Relaxed structures from a DFT study of anatase TiO2 with 1 Hf for Ti in 8 formula units; (001) film at -2% biaxial strain

They can include metastable forms, forms that only their symmetry keeps from distorting, and reference structures, such as a clean host or a free molecule. Many lattices were held, and may come from another functional. Learned potentials proposed many of the starting structures, and made any amorphous part.

A crystal, started in the anatase structure (HfTi7O16), relaxed in PBEsol while clamped as a (001) film:
{"group": "P-42m", "cell": {"a": 5.259, "c": 10.014}, "sites": [["Hf", "1c", 0, 0, 0.5], ["O", "2g", 0, 0, 0.2882], ["O", "2h", 0.5, 0.5, 0.2899], ["O", "4m", 0, 0.5, 0.1995], ["O", "4n", 0.2506, 0.2506, 0.9559], ["O", "4n", 0.2592, 0.2592, 0.5557], ["Ti", "1b", 0.5, 0.5, 0.5], ["Ti", "2e", 0, 0.5, 0], ["Ti", "4n", 0.2524, 0.2524, 0.7568]]}

A crystal, started in the anatase structure (HfTi7O16), relaxed in r2SCAN+rVV10 while clamped as a (001) film:
{"group": "P-42m", "cell": {"a": 5.266, "c": 9.978}, "sites": [["Hf", "1c", 0, 0, 0.5], ["O", "2g", 0, 0, 0.2876], ["O", "2h", 0.5, 0.5, 0.2892], ["O", "4m", 0, 0.5, 0.2002], ["O", "4n", 0.2506, 0.2506, 0.9565], ["O", "4n", 0.2591, 0.2591, 0.5549], ["Ti", "1b", 0.5, 0.5, 0.5], ["Ti", "2e", 0, 0.5, 0], ["Ti", "4n", 0.2524, 0.2524, 0.7567]]}

A crystal, started in the anatase structure (HfTi7O16), relaxed in r2SCAN+rVV10 while clamped as a (001) film:
{"group": "P-4", "cell": {"a": 5.266, "c": 9.97}, "sites": [["Hf", "1b", 0, 0, 0.5], ["O", "2e", 0, 0, 0.2876], ["O", "2f", 0.5, 0.5, 0.2894], ["O", "2g", 0, 0.5, 0.2018], ["O", "2g", 0, 0.5, 0.8012], ["O", "4h", 0.2448, 0.2733, 0.5547], ["O", "4h", 0.2505, 0.7492, 0.0436], ["Ti", "1d", 0.5, 0.5, 0.5], ["Ti", "2g", 0, 0.5, 0.0007], ["Ti", "4h", 0.2515, 0.2534, 0.7565]]}

A crystal, started in the anatase structure (HfTi7O16), relaxed in LDA while clamped as a (001) film:
{"group": "P-42m", "cell": {"a": 5.221, "c": 9.93}, "sites": [["Hf", "1c", 0, 0, 0.5], ["O", "2g", 0, 0, 0.2877], ["O", "2h", 0.5, 0.5, 0.2899], ["O", "4m", 0, 0.5, 0.1996], ["O", "4n", 0.2507, 0.2507, 0.9562], ["O", "4n", 0.2593, 0.2593, 0.5558], ["Ti", "1b", 0.5, 0.5, 0.5], ["Ti", "2e", 0, 0.5, 0], ["Ti", "4n", 0.2523, 0.2523, 0.7569]]}

A crystal, started in the anatase structure (HfTi7O16), relaxed in LDA while clamped as a (001) film:
{"group": "P-4", "cell": {"a": 5.221, "c": 9.92}, "sites": [["Hf", "1b", 0, 0, 0.5], ["O", "2e", 0, 0, 0.2878], ["O", "2f", 0.5, 0.5, 0.2902], ["O", "2g", 0, 0.5, 0.2014], ["O", "2g", 0, 0.5, 0.8018], ["O", "4h", 0.2423, 0.2762, 0.5555], ["O", "4h", 0.2506, 0.7492, 0.0439], ["Ti", "1d", 0.5, 0.5, 0.5], ["Ti", "2g", 0, 0.5, 0.0008], ["Ti", "4h", 0.2513, 0.2534, 0.7567]]}
